Relaxed structures from a DFT study of interstitial B at the 90° Shockley partial in Si (Fd-3m)

They can include metastable forms and reference structures, such as a clean host or a free molecule. Learned potentials proposed many of the starting structures, and made any amorphous part.

The defect in the dipole's cell (BSi576, net moment 1 μB), relaxed in r2SCAN:
577
Lattice="18.8433 -18.9121 -0.0004 21.0148 18.9121 -0.0003 0 0 15.3992" pbc="T T T"
Si 16.466 -12.981 0.032
Si 23.087 -12.986 0.045
Si 18.68 -12.195 0.032
Si 25.259 -12.148 0.043
Si 11.936 -9.844 0.021
Si 25.233 -9.812 0.001
Si 7.475 -6.655 0.043
Si 9.706 -5.788 0.041
Si 30.77 3.387 0.025
Si 30.738 5.8 0.022
Si 32.964 6.672 0.03
Si 26.257 9.055 0.002
Si 28.495 9.858 0.023
Si 15.183 12.152 0.006
Si 21.756 12.213 0.027
Si 17.353 12.994 0.019
Si 23.97 13.001 0.04
Si 21.009 -16.148 0.087
Si 16.568 -15.34 0.063
Si 9.695 -3.372 0.064
Si 31.831 -2.877 0.052
Si 5.07 -2.747 0.097
Si 38.008 -0.388 0.111
Si 35.782 0.42 0.116
Si 35.375 2.768 0.06
Si 8.644 2.899 0.129
Si 4.342 3.572 0.096
Si 17.269 15.345 0.05
Si 23.874 15.361 0.076
Si 19.441 16.161 0.063
Si 31.558 -0.539 0.197
Si 4.739 -0.391 0.247
Si 2.483 0.406 0.167
Si 9.085 0.62 0.529
B 29.666 -0.259 0.709
Si 11.353 0.628 1.428
Si 15.741 -0.397 1.7
Si 13.149 -3.474 1.826
Si 19.908 -3.54 1.846
Si 15.449 -2.742 1.828
Si 22.147 -2.734 1.848
Si 22.434 -0.386 1.79
Si 18.002 0.394 1.769
Si 24.71 0.399 1.756
Si 18.283 2.743 1.826
Si 24.979 2.746 1.847
Si 11.772 2.91 1.788
Si 20.52 3.549 1.843
Si 27.285 3.456 1.842
Si 13.987 3.596 1.81
Si 15.299 -9.834 1.923
Si 21.952 -9.838 1.925
Si 28.522 -9.791 1.88
Si 17.53 -9.052 1.918
Si 10.815 -9.027 1.948
Si 24.149 -9.028 1.923
Si 30.734 -6.761 1.881
Si 17.563 -6.689 1.881
Si 24.176 -6.681 1.894
Si 32.932 -5.998 1.928
Si 13.085 -5.855 1.878
Si 19.796 -5.898 1.88
Si 26.384 -5.902 1.885
Si 26.462 -3.557 1.884
Si 27.345 5.846 1.884
Si 14.051 5.935 1.85
Si 20.631 5.908 1.875
Si 29.6 6.625 1.935
Si 16.258 6.702 1.87
Si 22.864 6.7 1.885
Si 9.686 6.804 1.869
Si 16.282 9.045 1.904
Si 29.611 9.031 1.945
Si 22.899 9.063 1.917
Si 11.902 9.829 1.876
Si 25.131 9.848 1.928
Si 18.479 9.852 1.913
Si 18.445 12.206 1.945
Si 17.696 -16.141 1.999
Si 19.893 -15.347 2.004
Si 13.103 -13.01 1.959
Si 19.789 -12.991 1.965
Si 15.327 -12.204 1.952
Si 21.987 -12.194 1.964
Si 10.828 -6.622 1.954
Si 6.32 -5.886 1.973
Si 32.899 -3.675 1.961
Si 6.247 -3.514 2.01
Si 28.689 -2.881 1.954
Si 35.024 -2.769 1.978
Si 8.467 -2.649 2.025
Si 31.986 2.653 1.978
Si 5.438 2.77 2.031
Si 34.195 3.532 1.982
Si 7.567 3.663 2.042
Si 7.508 5.996 1.974
Si 25.108 12.219 1.959
Si 20.642 13.004 1.956
Si 20.541 15.36 1.992
Si 22.737 16.154 2.007
Si 1.414 -0.398 2.087
Si 34.77 -0.407 2.05
Si 32.551 0.328 2.108
Si 39.021 0.41 2.066
Si 5.805 0.422 2.198
Si 8.085 -0.311 2.388
Si 29.342 -0.674 2.56
Si 12.372 -0.305 3.421
Si 14.665 0.405 3.599
Si 12.025 -2.647 3.742
Si 19.077 -0.401 3.7
Si 21.331 0.407 3.712
Si 14.995 2.748 3.726
Si 10.773 3.76 3.739
Si 18.637 -9.845 3.848
Si 14.167 -9.052 3.843
Si 20.851 -9.052 3.845
Si 27.419 -9.055 3.811
Si 14.197 -6.67 3.807
Si 20.879 -6.694 3.812
Si 27.421 -6.737 3.809
Si 29.646 -6.092 3.833
Si 16.451 -5.904 3.8
Si 23.092 -5.892 3.813
Si 29.687 -3.797 3.847
Si 16.551 -3.541 3.759
Si 23.188 -3.538 3.788
Si 18.813 -2.753 3.765
Si 25.406 -2.752 3.796
Si 25.616 -0.401 3.75
Si 28.357 2.697 3.816
Si 21.605 2.758 3.765
Si 17.217 3.537 3.753
Si 23.866 3.547 3.772
Si 17.324 5.894 3.79
Si 23.97 5.91 3.806
Si 10.779 6.065 3.781
Si 12.998 6.743 3.778
Si 19.538 6.698 3.802
Si 26.227 6.671 3.813
Si 13.001 9.064 3.799
Si 19.572 9.057 3.834
Si 26.256 9.054 3.846
Si 15.199 9.835 3.831
Si 21.787 9.851 3.844
Si 21.007 -16.153 3.938
Si 16.552 -15.352 3.917
Si 16.455 -12.993 3.884
Si 23.082 -12.993 3.895
Si 18.67 -12.204 3.884
Si 25.254 -12.16 3.893
Si 11.928 -9.855 3.871
Si 25.223 -9.828 3.851
Si 7.476 -6.658 3.892
Si 9.706 -5.789 3.89
Si 9.697 -3.373 3.913
Si 31.833 -2.961 3.899
Si 5.07 -2.748 3.947
Si 31.353 -0.682 3.867
Si 27.82 0.393 3.869
Si 35.355 2.751 3.92
Si 30.714 3.367 3.872
Si 4.339 3.567 3.946
Si 30.711 5.787 3.866
Si 32.944 6.656 3.878
Si 28.495 9.854 3.872
Si 15.17 12.169 3.867
Si 21.756 12.211 3.876
Si 17.345 12.998 3.874
Si 23.971 12.999 3.887
Si 17.251 15.349 3.912
Si 23.874 15.359 3.925
Si 19.426 16.16 3.923
Si 37.949 -0.395 3.999
Si 2.482 0.402 4.021
Si 35.687 0.393 4.03
Si 8.647 2.898 3.979
Si 4.739 -0.393 4.097
Si 9.093 0.62 4.379
Si 11.361 0.629 5.277
Si 15.739 -0.396 5.55
Si 17.999 0.394 5.619
Si 11.775 2.911 5.638
Si 28.52 -9.804 5.731
Si 17.552 -6.699 5.732
Si 24.156 -6.699 5.742
Si 13.084 -5.856 5.727
Si 19.784 -5.907 5.732
Si 26.362 -5.933 5.73
Si 26.43 -3.595 5.717
Si 13.149 -3.475 5.675
Si 19.887 -3.548 5.7
Si 28.648 -2.897 5.727
Si 15.448 -2.742 5.677
Si 22.118 -2.74 5.706
Si 28.803 -0.567 5.706
Si 22.338 -0.384 5.669
Si 24.564 0.424 5.663
Si 18.281 2.742 5.676
Si 24.942 2.763 5.711
Si 20.517 3.549 5.693
Si 27.238 3.522 5.73
Si 13.99 3.596 5.659
Si 14.053 5.934 5.699
Si 20.629 5.908 5.724
Si 16.259 6.701 5.719
Si 22.862 6.701 5.734
Si 9.685 6.794 5.72
Si 11.909 9.783 5.737
Si 17.693 -16.146 5.847
Si 13.073 -13.039 5.808
Si 19.784 -12.996 5.814
Si 15.304 -12.224 5.801
Si 21.982 -12.202 5.814
Si 15.286 -9.85 5.772
Si 21.943 -9.848 5.775
Si 17.519 -9.063 5.767
Si 10.813 -9.028 5.798
Si 24.139 -9.042 5.772
Si 30.746 -6.821 5.751
Si 10.827 -6.622 5.803
Si 32.915 -5.99 5.801
Si 6.321 -5.887 5.822
Si 34.989 -2.76 5.838
Si 31.903 2.633 5.817
Si 34.146 3.493 5.827
Si 27.323 5.89 5.756
Si 7.507 5.989 5.824
Si 29.593 6.624 5.792
Si 16.282 9.045 5.752
Si 29.61 9.03 5.797
Si 22.898 9.064 5.765
Si 25.13 9.848 5.775
Si 18.479 9.851 5.763
Si 18.443 12.205 5.795
Si 25.109 12.218 5.806
Si 20.641 13 5.806
Si 20.539 15.356 5.841
Si 19.89 -15.352 5.853
Si 32.87 -3.659 5.855
Si 6.249 -3.515 5.859
Si 8.469 -2.649 5.874
Si 1.411 -0.402 5.937
Si 34.483 -0.432 5.901
Si 32.078 0.248 5.949
Si 39.016 0.407 5.916
Si 5.439 2.767 5.88
Si 7.567 3.659 5.891
Si 22.735 16.151 5.856
Si 5.81 0.421 6.045
Si 8.089 -0.312 6.236
Si 12.376 -0.304 7.274
Si 14.67 0.406 7.453
Si 29.646 -3.781 7.646
Si 16.544 -3.543 7.612
Si 23.182 -3.542 7.634
Si 18.803 -2.754 7.621
Si 25.399 -2.753 7.629
Si 12.028 -2.646 7.592
Si 19.047 -0.401 7.567
Si 25.595 -0.399 7.579
Si 21.285 0.415 7.594
Si 27.822 0.356 7.552
Si 28.344 2.678 7.649
Si 14.995 2.75 7.579
Si 21.59 2.764 7.625
Si 17.219 3.536 7.606
Si 23.848 3.561 7.638
Si 10.773 3.756 7.59
Si 17.324 5.893 7.64
Si 10.78 6.061 7.633
Si 13.001 6.729 7.635
Si 16.447 -12.998 7.73
Si 23.082 -12.994 7.744
Si 18.664 -12.209 7.731
Si 25.254 -12.162 7.742
Si 11.925 -9.856 7.72
Si 18.632 -9.849 7.697
Si 25.222 -9.83 7.7
Si 14.164 -9.054 7.693
Si 20.847 -9.056 7.695
Si 27.419 -9.06 7.66
Si 7.478 -6.655 7.742
Si 14.194 -6.672 7.657
Si 20.874 -6.698 7.662
Si 27.418 -6.743 7.653
Si 29.639 -6.08 7.656
Si 16.447 -5.906 7.652
Si 23.086 -5.897 7.662
Si 9.708 -5.787 7.74
Si 30.7 3.363 7.734
Si 30.706 5.785 7.726
Si 23.961 5.922 7.664
Si 19.539 6.696 7.654
Si 26.212 6.7 7.679
Si 32.939 6.654 7.73
Si 13.008 9.045 7.661
Si 19.572 9.054 7.684
Si 26.25 9.073 7.704
Si 15.201 9.828 7.682
Si 21.787 9.849 7.695
Si 28.495 9.858 7.722
Si 15.172 12.162 7.718
Si 21.757 12.209 7.725
Si 17.342 13.002 7.722
Si 23.972 12.997 7.736
Si 21.009 -16.154 7.784
Si 16.541 -15.359 7.759
Si 9.699 -3.371 7.763
Si 31.765 -2.891 7.781
Si 5.072 -2.75 7.795
Si 37.893 -0.4 7.811
Si 35.598 0.379 7.817
Si 35.339 2.746 7.756
Si 8.647 2.896 7.829
Si 4.341 3.566 7.794
Si 17.246 15.356 7.759
Si 23.877 15.356 7.772
Si 19.421 16.161 7.767
Si 4.746 -0.394 7.943
Si 2.492 0.403 7.861
Si 31.232 -0.615 8.06
Si 9.094 0.619 8.228
Si 11.36 0.628 9.127
Si 29.041 -0.631 9.202
Si 15.736 -0.396 9.411
Si 13.148 -3.474 9.528
Si 28.64 -2.914 9.538
Si 15.448 -2.742 9.532
Si 22.347 -0.385 9.521
Si 17.995 0.394 9.491
Si 24.578 0.421 9.51
Si 18.279 2.742 9.533
Si 11.775 2.91 9.49
Si 13.989 3.595 9.515
Si 15.292 -9.841 9.622
Si 21.944 -9.847 9.624
Si 28.521 -9.801 9.581
Si 17.524 -9.058 9.617
Si 10.814 -9.026 9.647
Si 24.14 -9.042 9.62
Si 30.741 -6.798 9.586
Si 17.555 -6.695 9.582
Si 24.16 -6.699 9.589
Si 32.918 -5.983 9.642
Si 13.085 -5.855 9.578
Si 19.787 -5.904 9.583
Si 26.365 -5.932 9.573
Si 26.425 -3.595 9.551
Si 19.89 -3.546 9.551
Si 22.122 -2.739 9.556
Si 24.947 2.762 9.558
Si 27.245 3.52 9.567
Si 20.514 3.551 9.555
Si 14.053 5.933 9.559
Si 20.627 5.91 9.58
Si 27.324 5.89 9.599
Si 29.592 6.632 9.644
Si 16.259 6.699 9.57
Si 22.859 6.703 9.594
Si 9.686 6.796 9.57
Si 16.284 9.042 9.602
Si 29.609 9.035 9.648
Si 22.898 9.066 9.62
Si 11.906 9.8 9.582
Si 18.479 9.851 9.611
Si 25.128 9.856 9.633
Si 18.445 12.205 9.64
Si 17.692 -16.144 9.687
Si 19.89 -15.351 9.698
Si 13.089 -13.02 9.657
Si 19.785 -12.996 9.661
Si 15.316 -12.212 9.65
Si 21.982 -12.201 9.662
Si 10.828 -6.621 9.654
Si 6.321 -5.887 9.672
Si 32.862 -3.65 9.689
Si 6.25 -3.514 9.708
Si 34.992 -2.762 9.691
Si 8.47 -2.649 9.723
Si 39.008 0.406 9.721
Si 31.95 2.658 9.676
Si 5.439 2.768 9.729
Si 34.175 3.52 9.675
Si 7.567 3.661 9.741
Si 7.508 5.992 9.674
Si 25.108 12.223 9.66
Si 20.642 13.002 9.652
Si 20.543 15.358 9.684
Si 22.738 16.151 9.7
Si 1.407 -0.402 9.761
Si 34.601 -0.416 9.803
Si 32.306 0.305 9.911
Si 5.813 0.422 9.893
Si 8.09 -0.311 10.086
Si 12.369 -0.305 11.126
Si 28.03 0.329 11.128
Si 14.66 0.404 11.307
Si 12.024 -2.647 11.444
Si 19.074 -0.4 11.428
Si 25.743 -0.391 11.352
Si 14.993 2.747 11.432
Si 10.772 3.76 11.441
Si 18.641 -9.839 11.547
Si 25.226 -9.824 11.549
Si 14.171 -9.047 11.543
Si 20.855 -9.047 11.544
Si 27.423 -9.049 11.509
Si 14.199 -6.667 11.508
Si 20.886 -6.689 11.511
Si 27.427 -6.73 11.499
Si 29.647 -6.057 11.499
Si 16.453 -5.902 11.503
Si 23.1 -5.885 11.509
Si 29.66 -3.756 11.477
Si 16.552 -3.539 11.465
Si 23.203 -3.529 11.479
Si 18.815 -2.752 11.476
Si 25.424 -2.736 11.465
Si 21.327 0.409 11.462
Si 28.397 2.667 11.451
Si 21.603 2.76 11.479
Si 17.215 3.537 11.458
Si 23.865 3.551 11.494
Si 17.323 5.892 11.491
Si 23.968 5.914 11.517
Si 10.779 6.065 11.485
Si 12.996 6.747 11.488
Si 19.536 6.699 11.506
Si 26.22 6.69 11.529
Si 12.999 9.07 11.515
Si 19.573 9.057 11.533
Si 15.201 9.831 11.529
Si 21.787 9.852 11.547
Si 21.007 -16.151 11.631
Si 16.564 -15.343 11.608
Si 16.462 -12.985 11.579
Si 23.083 -12.991 11.593
Si 18.676 -12.199 11.58
Si 25.256 -12.158 11.592
Si 11.932 -9.847 11.57
Si 7.476 -6.655 11.593
Si 9.707 -5.788 11.591
Si 9.696 -3.372 11.614
Si 31.794 -2.896 11.628
Si 5.073 -2.748 11.643
Si 35.37 2.764 11.604
Si 30.733 3.39 11.575
Si 4.34 3.568 11.642
Si 30.721 5.802 11.573
Si 32.953 6.667 11.579
Si 26.253 9.067 11.555
Si 28.495 9.859 11.575
Si 15.174 12.164 11.56
Si 21.757 12.212 11.574
Si 17.349 12.996 11.569
Si 23.972 13.001 11.588
Si 17.26 15.347 11.601
Si 23.877 15.36 11.621
Si 19.434 16.159 11.612
Si 37.981 -0.392 11.66
Si 2.485 0.403 11.697
Si 35.741 0.411 11.667
Si 8.646 2.899 11.68
Si 4.741 -0.392 11.786
Si 31.344 -0.608 11.924
Si 9.088 0.621 12.08
Si 29.095 -0.597 12.912
Si 11.354 0.628 12.979
Si 15.735 -0.397 13.258
Si 17.994 0.395 13.335
Si 24.749 0.393 13.347
Si 11.772 2.91 13.34
Si 28.521 -9.789 13.433
Si 17.566 -6.687 13.432
Si 24.173 -6.685 13.438
Si 13.086 -5.854 13.428
Si 19.8 -5.896 13.433
Si 26.379 -5.911 13.42
Si 26.454 -3.572 13.39
Si 13.148 -3.474 13.377
Si 19.913 -3.537 13.403
Si 28.666 -2.862 13.366
Si 15.448 -2.743 13.381
Si 22.155 -2.732 13.408
Si 22.458 -0.386 13.364
Si 18.281 2.744 13.382
Si 24.99 2.747 13.405
Si 27.289 3.487 13.396
Si 13.986 3.597 13.363
Si 20.516 3.552 13.401
Si 14.051 5.936 13.404
Si 20.628 5.911 13.428
Si 27.345 5.867 13.439
Si 16.258 6.699 13.418
Si 22.861 6.703 13.442
Si 9.686 6.805 13.421
Si 16.285 9.041 13.448
Si 11.899 9.834 13.44
Si 17.703 -16.137 13.541
Si 13.107 -13.002 13.506
Si 19.792 -12.989 13.512
Si 15.331 -12.199 13.5
Si 21.989 -12.193 13.512
Si 15.302 -9.83 13.472
Si 21.952 -9.839 13.474
Si 10.817 -9.024 13.498
Si 17.533 -9.049 13.467
Si 24.148 -9.03 13.47
Si 30.731 -6.754 13.452
Si 10.828 -6.62 13.504
Si 32.928 -5.991 13.491
Si 6.319 -5.885 13.523
Si 32.889 -3.664 13.529
Si 35.017 -2.767 13.53
Si 31.992 2.681 13.509
Si 34.205 3.543 13.522
Si 7.508 5.997 13.524
Si 29.604 6.632 13.494
Si 29.613 9.036 13.498
Si 22.898 9.066 13.47
Si 18.48 9.85 13.461
Si 25.129 9.852 13.483
Si 18.449 12.203 13.49
Si 25.107 12.222 13.511
Si 20.646 13.002 13.502
Si 20.548 15.357 13.533
Si 19.898 -15.344 13.55
Si 6.247 -3.512 13.559
Si 8.467 -2.648 13.574
Si 1.434 -0.396 13.619
Si 34.732 -0.407 13.606
Si 39.054 0.417 13.583
Si 5.437 2.77 13.58
Si 7.565 3.664 13.591
Si 22.742 16.154 13.551
Si 5.8 0.422 13.743
Si 32.501 0.354 13.666
Si 8.081 -0.311 13.935
Si 28.221 0.318 14.928
Si 12.368 -0.305 14.974
Si 25.888 -0.406 15.249
Si 14.659 0.405 15.153
Si 16.555 -3.538 15.311
Si 23.235 -3.521 15.335
Si 18.817 -2.75 15.318
Si 25.472 -2.736 15.329
Si 12.024 -2.647 15.293
Si 19.088 -0.4 15.257
Si 21.348 0.406 15.273
Si 14.993 2.748 15.278
Si 28.448 2.669 15.3
Si 21.612 2.758 15.319
Si 17.215 3.54 15.306
Si 23.875 3.544 15.327
Si 10.77 3.76 15.289
Si 17.322 5.896 15.341
Si 10.778 6.065 15.332
Si 12.995 6.745 15.332
Si 18.646 -9.835 15.397
Si 14.174 -9.044 15.393
Si 20.861 -9.042 15.394
Si 27.429 -9.027 15.361
Si 14.201 -6.665 15.357
Si 20.896 -6.683 15.362
Si 27.435 -6.701 15.354
Si 29.638 -5.965 15.365
Si 16.455 -5.9 15.351
Si 23.113 -5.878 15.361
Si 29.658 -3.633 15.358
Si 23.973 5.908 15.359
Si 19.536 6.7 15.354
Si 26.229 6.671 15.369
Si 13 9.066 15.355
Si 19.572 9.058 15.384
Si 15.204 9.823 15.376
Si 21.786 9.853 15.396
